Relaxed crystal structures

Ho5Pt2Te2 (Cmce), relaxed in HSE06:
{"group": "Cmce", "cell": {"a": 15.595, "b": 7.726, "c": 7.714}, "sites": [["Ho", "4a", 0, 0, 0], ["Ho", "16g", 0.1196, 0.1583, 0.3428], ["Pt", "8f", 0, 0.1396, 0.6376], ["Te", "8d", 0.208, 0, 0]]}

K8Bi2Te (Immm), relaxed in HSE06:
{"group": "Immm", "cell": {"a": 6.057, "b": 8.372, "c": 18.331}, "sites": [["K", "4g", 0, 0.2723, 0], ["K", "4i", 0, 0, 0.1893], ["K", "8l", 0, 0.2378, 0.3507], ["Bi", "4j", 0.5, 0, 0.3215], ["Te", "2b", 0, 0.5, 0.5]]}

BeGeAs2 (I-42d), relaxed in HSE06:
{"group": "I-42d", "cell": {"a": 5.395, "c": 10.839}, "sites": [["Be", "4a", 0, 0, 0], ["Ge", "4b", 0, 0, 0.5], ["As", "8d", 0.2211, 0.25, 0.125]]}

Ho5Pt2Te2 (Cmcm), relaxed in HSE06:
{"group": "Cmcm", "cell": {"a": 4.061, "b": 14.893, "c": 16.927}, "sites": [["Ho", "8f", 0, 0.8469, 0.0478], ["Ho", "8f", 0, 0.6213, 0.145], ["Ho", "4c", 0, 0.3188, 0.25], ["Pt", "8f", 0, 0.235, 0.1035], ["Te", "4c", 0, -0.0149, 0.25], ["Te", "4b", 0, 0.5, 0]]}

Ho5Ni2Te2 (Cmcm), no spin, relaxed in HSE06:
{"group": "Cmcm", "cell": {"a": 4.04, "b": 14.716, "c": 15.655}, "sites": [["Ho", "8f", 0, 0.8695, 0.0697], ["Ho", "8f", 0, 0.6479, 0.1327], ["Ho", "4c", 0, 0.3118, 0.25], ["Ni", "8f", 0, 0.2517, 0.0645], ["Te", "4c", 0, -0.0038, 0.25], ["Te", "4b", 0, 0.5, 0]]}

Ho5Pt2Te2 (Cmcm), relaxed in HSE06:
{"group": "Cmcm", "cell": {"a": 4.057, "b": 15.681, "c": 14.77}, "sites": [["Ho", "4c", 0, 0.1107, 0.25], ["Ho", "8f", 0, 0.7564, 0.1284], ["Ho", "8f", 0, 0.4639, 0.1277], ["Pt", "4c", 0, 0.2989, 0.25], ["Pt", "4c", 0, 0.9259, 0.25], ["Te", "8f", 0, 0.1168, 0.0372]]}
